Relaxed structures: Fm-3m ScSe(100) on Fm-3m TiN(100)

5 cells of ScSe(100) on 8 of TiN(100), with [031] along [001]; the film is strained by −1.8% and −1.8% in the plane and +0.7% along its normal. The learned potential PET-MAD placed the film on the substrate, for up to three pairs of terminations. DFT then relaxed up to 6 Å on each side of the interface, with the rest of the substrate held and the rest of the film rigid, and the same atoms of each slab alone.

The interface (48 N, 25 Sc, 25 Se and 48 Ti atoms), relaxed in r2SCAN+rVV10:
146
Lattice="5.9858 5.9858 0 -5.9858 5.9858 0 0 0 38.4" pbc="T T F"
N -2.991 2.993 6.873
N 0.001 2.993 6.873
N -5.984 5.985 6.873
N -2.992 5.985 6.873
N 0.001 5.985 6.873
N 2.994 5.985 6.873
N -2.992 8.978 6.873
N 0.001 8.978 6.873
Ti -1.496 4.487 7.055
Ti 1.496 4.487 7.055
Ti -4.489 7.48 7.055
Ti -1.496 7.48 7.055
Ti 1.496 7.48 7.055
Ti 4.489 7.48 7.055
Ti -1.496 10.473 7.055
Ti 1.496 10.473 7.055
N -1.497 4.488 9.036
N 1.496 4.488 9.036
N -4.49 7.481 9.036
N -1.497 7.481 9.036
N 1.496 7.481 9.036
N 4.489 7.481 9.036
N -1.497 10.473 9.036
N 1.496 10.473 9.036
Ti -0.002 2.991 9.056
Ti 2.991 2.991 9.056
Ti -2.995 5.984 9.056
Ti -0.002 5.984 9.056
Ti 2.991 5.984 9.056
Ti 5.984 5.984 9.056
Ti -0.002 8.977 9.056
Ti 2.991 8.977 9.056
Ti 1.494 1.496 11.136
Ti -1.499 4.489 11.136
Ti 1.494 4.489 11.136
Ti 4.487 4.489 11.136
Ti -1.499 7.482 11.136
Ti 1.494 7.482 11.136
Ti 4.487 7.482 11.136
Ti 1.494 10.475 11.136
N -0.001 2.992 11.166
N 2.992 2.992 11.166
N -2.993 5.984 11.166
N -0.001 5.984 11.166
N 2.992 5.984 11.166
N 5.985 5.984 11.166
N -0.001 8.977 11.166
N 2.992 8.977 11.166
N 1.496 1.5 13.215
N -4.488 4.487 13.216
N 4.486 4.486 13.217
N 4.484 7.484 13.217
Ti -2.993 2.994 13.278
Ti -0.007 2.971 13.287
Ti 2.992 2.993 13.279
N -1.495 4.502 13.261
N 1.482 4.493 13.263
Ti -3.015 5.991 13.285
Ti -0.003 5.985 13.318
Ti 3.014 5.981 13.288
Ti 5.984 5.986 13.26
N -1.485 7.48 13.261
N 1.492 7.47 13.262
Ti 0.002 9.001 13.286
Ti 1.501 1.546 15.307
Ti -4.444 4.482 15.308
Ti 4.44 7.49 15.311
Ti -1.507 10.429 15.311
N -0.001 0.001 15.356
N -2.994 2.995 15.358
N -0.024 2.993 15.379
N 2.99 2.994 15.358
Ti -1.491 4.525 15.406
Ti 1.462 4.499 15.407
N -2.997 6.01 15.375
N -0.002 5.988 15.448
N 2.993 5.965 15.38
Ti -1.463 7.479 15.405
Ti 1.49 7.45 15.407
N 0.021 8.982 15.376
Ti 0.001 0.002 17.302
Ti -2.991 2.999 17.349
Ti 2.984 2.992 17.349
Ti -0.078 2.901 17.357
Ti 3.087 5.91 17.36
Ti -3.088 6.067 17.351
Ti 0.08 9.075 17.352
N 1.449 1.516 17.467
N -4.47 4.538 17.468
Ti -0.005 5.99 17.514
N 4.469 7.439 17.472
N -1.452 10.455 17.473
N 1.469 4.416 17.679
N -1.576 4.52 17.676
N 1.573 7.463 17.676
N -1.474 7.565 17.673
Sc 1.402 3.723 19.801
Sc -2.303 4.608 19.792
Sc 2.285 7.41 19.792
Sc -1.401 8.313 19.782
Se -0.008 6.013 20.429
Se -1.072 2.409 20.463
Se 3.608 4.951 20.459
Se -3.604 7.093 20.468
Se 1.071 9.622 20.464
Sc 0.004 0.033 20.772
Se 1.213 3.632 23.14
Se -2.391 4.809 23.142
Se 2.392 7.236 23.14
Se -1.213 8.414 23.142
Sc -1.167 2.415 23.195
Sc 3.607 4.856 23.195
Sc 0 6.023 23.214
Sc -3.607 7.19 23.196
Sc 1.168 9.629 23.196
Se 0.001 0.036 23.325
Sc 0.001 0.037 25.945
Se -1.197 2.432 25.945
Sc 1.198 3.629 25.945
Sc -2.394 4.826 25.945
Se 3.592 4.826 25.945
Se 0.001 6.023 25.945
Se -3.591 7.22 25.945
Sc 2.395 7.22 25.945
Sc -1.197 8.418 25.945
Se 1.198 9.615 25.945
Se -0.004 0.026 28.598
Se 1.193 3.618 28.598
Se -2.398 4.815 28.598
Se 2.39 7.209 28.598
Se -1.201 8.406 28.598
Sc -1.2 2.42 28.778
Sc 3.589 4.814 28.778
Sc -0.003 6.011 28.778
Sc -3.594 7.209 28.778
Sc 1.194 9.603 28.778
Sc -0.006 0.027 31.174
Sc 1.192 3.619 31.174
Sc -2.4 4.816 31.174
Sc 2.389 7.21 31.174
Sc -1.203 8.407 31.174
Se -1.203 2.42 31.577
Se 3.586 4.814 31.577
Se -0.006 6.012 31.577
Se -3.597 7.209 31.577
Se 1.191 9.603 31.577

The strained slab of Fm-3m ScSe(100) alone (25 Sc and 25 Se atoms), relaxed in r2SCAN+rVV10:
50
Lattice="5.9858 5.9858 0 -5.9858 5.9858 0 0 0 25.6" pbc="T T F"
Se -1.191 2.446 7.002
Se 3.598 4.841 7.002
Se 0.006 6.038 7.002
Se -3.585 7.235 7.002
Se 1.204 9.629 7.002
Sc 0.006 0.052 7.553
Sc 1.204 3.643 7.553
Sc -2.388 4.84 7.553
Sc 2.401 7.235 7.553
Sc -1.191 8.432 7.553
Sc -1.19 2.447 9.784
Sc 3.599 4.842 9.784
Sc 0.007 6.039 9.784
Sc -3.584 7.236 9.784
Sc 1.204 9.63 9.784
Se 0.007 0.053 10.146
Se 1.205 3.645 10.146
Se -2.387 4.842 10.146
Se 2.402 7.236 10.146
Se -1.19 8.433 10.146
Sc 0.009 0.058 12.809
Se -1.188 2.452 12.809
Sc 1.206 3.649 12.809
Sc -2.385 4.846 12.809
Se 3.6 4.846 12.809
Se 0.009 6.043 12.809
Se -3.583 7.24 12.809
Sc 2.403 7.24 12.809
Sc -1.188 8.438 12.809
Se 1.206 9.635 12.809
Se 0.004 0.046 15.462
Se 1.201 3.638 15.462
Se -2.39 4.835 15.462
Se 2.398 7.229 15.462
Se -1.193 8.426 15.462
Sc -1.192 2.44 15.642
Sc 3.597 4.834 15.642
Sc 0.005 6.032 15.642
Sc -3.586 7.229 15.642
Sc 1.202 9.623 15.642
Sc 0.003 0.047 18.037
Sc 1.2 3.639 18.037
Sc -2.392 4.836 18.037
Sc 2.397 7.23 18.037
Sc -1.195 8.427 18.037
Se -1.195 2.44 18.441
Se 3.594 4.835 18.441
Se 0.003 6.032 18.441
Se -3.589 7.229 18.441
Se 1.2 9.623 18.441
